Relaxed surfaces of GePt4Ag (P-1)

Miller indices refer to the conventional cell with roughly a = 5.6 Å, b = 5.5 Å, c = 28.1 Å, alpha = 90.4°, beta = 89.3°, gamma = 120.4°. A slab's termination, or an adsorbate's site, needn't be the most stable one. Unless it was free, the lattice is the bulk crystal's, which may come from another functional.

A (001) slab (8 Ag, 8 Ge and 32 Pt atoms), relaxed in RPBE:
48
Lattice="5.6136 0 0 -2.7839 4.8989 0 0 0 40.4169" pbc="T T F"
Ag 0.016 1.646 7.221
Ag -1.38 4.087 7.196
Ag 1.42 4.088 7.227
Ag 2.816 1.641 7.253
Pt -0.001 0.02 9.647
Pt -1.368 2.462 9.674
Pt 1.402 2.49 9.708
Pt -0.007 4.887 9.655
Ge 2.904 1.639 11.777
Pt 1.329 4.348 12.049
Pt -1.44 3.806 12.146
Pt 0.413 1.551 12.203
Pt 2.443 2.994 14.243
Ge -0.045 3.071 14.227
Pt 4.353 0.82 14.461
Pt 1.554 0.348 14.613
Pt -1.375 2.789 16.484
Ge 0.113 0.056 16.711
Pt 1.43 2.302 16.79
Pt 3.233 0.061 16.93
Pt -0.41 1.489 18.867
Ge 2.712 1.554 18.97
Pt -1.396 4.154 18.992
Pt 1.416 3.712 19.307
Pt 1.384 1.204 21.11
Pt 4.197 0.763 21.425
Ge 0.089 3.363 21.446
Pt 3.21 3.427 21.55
Pt -0.432 4.855 23.487
Pt 1.37 2.614 23.627
Ge 2.687 4.86 23.706
Pt 4.175 2.127 23.933
Pt 1.247 4.569 25.804
Pt -1.553 4.096 25.956
Ge 2.846 1.845 26.19
Pt 0.357 1.922 26.174
Pt 2.387 3.365 28.213
Pt 4.241 1.11 28.271
Pt 1.472 0.568 28.368
Ge -0.103 3.277 28.64
Pt 1.398 2.426 30.709
Pt 4.169 2.454 30.743
Pt 2.808 0.029 30.762
Pt 2.801 4.896 30.77
Ag 1.38 0.829 33.19
Ag 4.18 0.829 33.221
Ag -0.015 3.275 33.163
Ag 2.785 3.27 33.196

A (001) slab with O added as an adsorbate (8 Ag, 8 Ge, 1 O and 32 Pt atoms), relaxed in RPBE with the first 40 atoms held:
49
Lattice="5.6136 0 0 -2.7839 4.8989 0 0 0 40.4169" pbc="T T F"
Ag -1.38 4.087 5.946
Ag 0.016 1.646 5.971
Ag 2.816 1.641 6.003
Ag 1.42 4.088 5.977
Pt -0.001 0.02 8.397
Pt -1.368 2.462 8.424
Pt -0.007 4.887 8.405
Pt 1.402 2.49 8.458
Ge 2.904 1.639 10.527
Pt 1.329 4.348 10.799
Pt -1.44 3.806 10.896
Pt 0.413 1.551 10.953
Pt 2.443 2.994 12.993
Ge -0.045 3.071 12.977
Pt 4.353 0.82 13.211
Pt 1.554 0.348 13.363
Pt -1.375 2.789 15.234
Ge 0.113 0.056 15.461
Pt 1.43 2.302 15.54
Pt 3.233 0.061 15.68
Pt -0.41 1.489 17.617
Ge 2.712 1.554 17.72
Pt -1.396 4.154 17.742
Pt 1.416 3.712 18.057
Pt 1.384 1.204 19.86
Pt 4.197 0.763 20.175
Ge 0.089 3.363 20.196
Pt 3.21 3.427 20.3
Pt -0.432 4.855 22.237
Pt 1.37 2.614 22.377
Ge 2.687 4.86 22.456
Pt 4.175 2.127 22.683
Pt 1.247 4.569 24.554
Pt -1.553 4.096 24.706
Ge 2.846 1.845 24.94
Pt 0.357 1.922 24.924
Pt 4.241 1.11 27.021
Pt 2.387 3.365 26.963
Pt 1.472 0.568 27.118
Ge -0.103 3.277 27.39
Pt 1.454 2.416 29.43
Pt 2.89 0.031 29.47
Pt -1.39 2.46 29.479
Pt -2.741 4.893 29.622
Ag 0.051 3.262 31.814
Ag 1.419 0.804 31.974
Ag 4.267 0.797 32.014
Ag 2.853 3.294 31.995
O 2.826 1.642 33.363

A (001) slab with O added as an adsorbate (8 Ag, 8 Ge, 1 O and 32 Pt atoms), relaxed in RPBE with the first 40 atoms held:
49
Lattice="5.6136 0 0 -2.7839 4.8989 0 0 0 40.4169" pbc="T T F"
Ag -1.38 4.087 5.946
Ag 0.016 1.646 5.971
Ag 2.816 1.641 6.003
Ag 1.42 4.088 5.977
Pt -0.001 0.02 8.397
Pt -1.368 2.462 8.424
Pt -0.007 4.887 8.405
Pt 1.402 2.49 8.458
Ge 2.904 1.639 10.527
Pt 1.329 4.348 10.799
Pt -1.44 3.806 10.896
Pt 0.413 1.551 10.953
Pt 2.443 2.994 12.993
Ge -0.045 3.071 12.977
Pt 4.353 0.82 13.211
Pt 1.554 0.348 13.363
Pt -1.375 2.789 15.234
Ge 0.113 0.056 15.461
Pt 1.43 2.302 15.54
Pt 3.233 0.061 15.68
Pt -0.41 1.489 17.617
Ge 2.712 1.554 17.72
Pt -1.396 4.154 17.742
Pt 1.416 3.712 18.057
Pt 1.384 1.204 19.86
Pt 4.197 0.763 20.175
Ge 0.089 3.363 20.196
Pt 3.21 3.427 20.3
Pt -0.432 4.855 22.237
Pt 1.37 2.614 22.377
Ge 2.687 4.86 22.456
Pt 4.175 2.127 22.683
Pt 1.247 4.569 24.554
Pt -1.553 4.096 24.706
Ge 2.846 1.845 24.94
Pt 0.357 1.922 24.924
Pt 4.241 1.11 27.021
Pt 2.387 3.365 26.963
Pt 1.472 0.568 27.118
Ge -0.103 3.277 27.39
Pt 2.766 0.01 29.536
Pt 1.348 2.425 29.464
Pt 4.124 2.461 29.458
Pt 2.737 4.886 29.518
Ag 1.281 0.849 31.908
Ag 4.092 0.807 31.986
Ag -0.113 3.295 31.95
Ag 2.669 3.31 31.992
O 4.063 2.436 33.373

A (001) slab with O2H added as an adsorbate (8 Ag, 8 Ge, 1 H, 2 O and 32 Pt atoms), relaxed in RPBE with the first 40 atoms held:
51
Lattice="5.6136 0 0 -2.7839 4.8989 0 0 0 40.4169" pbc="T T F"
Ag -1.38 4.087 5.946
Ag 0.016 1.646 5.971
Ag 2.816 1.641 6.003
Ag 1.42 4.088 5.977
Pt -0.001 0.02 8.397
Pt -1.368 2.462 8.424
Pt -0.007 4.887 8.405
Pt 1.402 2.49 8.458
Ge 2.904 1.639 10.527
Pt 1.329 4.348 10.799
Pt -1.44 3.806 10.896
Pt 0.413 1.551 10.953
Pt 2.443 2.994 12.993
Ge -0.045 3.071 12.977
Pt 4.353 0.82 13.211
Pt 1.554 0.348 13.363
Pt -1.375 2.789 15.234
Ge 0.113 0.056 15.461
Pt 1.43 2.302 15.54
Pt 3.233 0.061 15.68
Pt -0.41 1.489 17.617
Ge 2.712 1.554 17.72
Pt -1.396 4.154 17.742
Pt 1.416 3.712 18.057
Pt 1.384 1.204 19.86
Pt 4.197 0.763 20.175
Ge 0.089 3.363 20.196
Pt 3.21 3.427 20.3
Pt -0.432 4.855 22.237
Pt 1.37 2.614 22.377
Ge 2.687 4.86 22.456
Pt 4.175 2.127 22.683
Pt 1.247 4.569 24.554
Pt -1.553 4.096 24.706
Ge 2.846 1.845 24.94
Pt 0.357 1.922 24.924
Pt 4.241 1.11 27.021
Pt 2.387 3.365 26.963
Pt 1.472 0.568 27.118
Ge -0.103 3.277 27.39
Pt 1.323 2.416 29.446
Pt 4.104 2.446 29.484
Pt 2.723 4.894 29.498
Pt 2.732 0.044 29.575
Ag -0.105 3.232 31.904
Ag 2.7 3.199 31.852
Ag 1.299 0.762 32.007
Ag 4.093 0.755 32.038
O -0.094 0.921 33.904
O 0.001 2.354 34.313
H -0.82 2.447 34.836

A (001) slab with O2H added as an adsorbate (8 Ag, 8 Ge, 1 H, 2 O and 32 Pt atoms), relaxed in RPBE with the first 40 atoms held:
51
Lattice="5.6136 0 0 -2.7839 4.8989 0 0 0 40.4169" pbc="T T F"
Ag -1.38 4.087 5.946
Ag 0.016 1.646 5.971
Ag 2.816 1.641 6.003
Ag 1.42 4.088 5.977
Pt -0.001 0.02 8.397
Pt -1.368 2.462 8.424
Pt -0.007 4.887 8.405
Pt 1.402 2.49 8.458
Ge 2.904 1.639 10.527
Pt 1.329 4.348 10.799
Pt -1.44 3.806 10.896
Pt 0.413 1.551 10.953
Pt 2.443 2.994 12.993
Ge -0.045 3.071 12.977
Pt 4.353 0.82 13.211
Pt 1.554 0.348 13.363
Pt -1.375 2.789 15.234
Ge 0.113 0.056 15.461
Pt 1.43 2.302 15.54
Pt 3.233 0.061 15.68
Pt -0.41 1.489 17.617
Ge 2.712 1.554 17.72
Pt -1.396 4.154 17.742
Pt 1.416 3.712 18.057
Pt 1.384 1.204 19.86
Pt 4.197 0.763 20.175
Ge 0.089 3.363 20.196
Pt 3.21 3.427 20.3
Pt -0.432 4.855 22.237
Pt 1.37 2.614 22.377
Ge 2.687 4.86 22.456
Pt 4.175 2.127 22.683
Pt 1.247 4.569 24.554
Pt -1.553 4.096 24.706
Ge 2.846 1.845 24.94
Pt 0.357 1.922 24.924
Pt 4.241 1.11 27.021
Pt 2.387 3.365 26.963
Pt 1.472 0.568 27.118
Ge -0.103 3.277 27.39
Pt 2.85 0.021 29.505
Pt 1.432 2.431 29.456
Pt 4.189 2.43 29.545
Pt 2.824 4.877 29.51
Ag 1.464 0.852 31.851
Ag 0.047 3.274 31.906
Ag 4.258 0.849 32.042
Ag 2.88 3.287 32.017
O 2.051 4.433 33.912
O 0.761 3.795 34.308
H 1.091 3.035 34.828
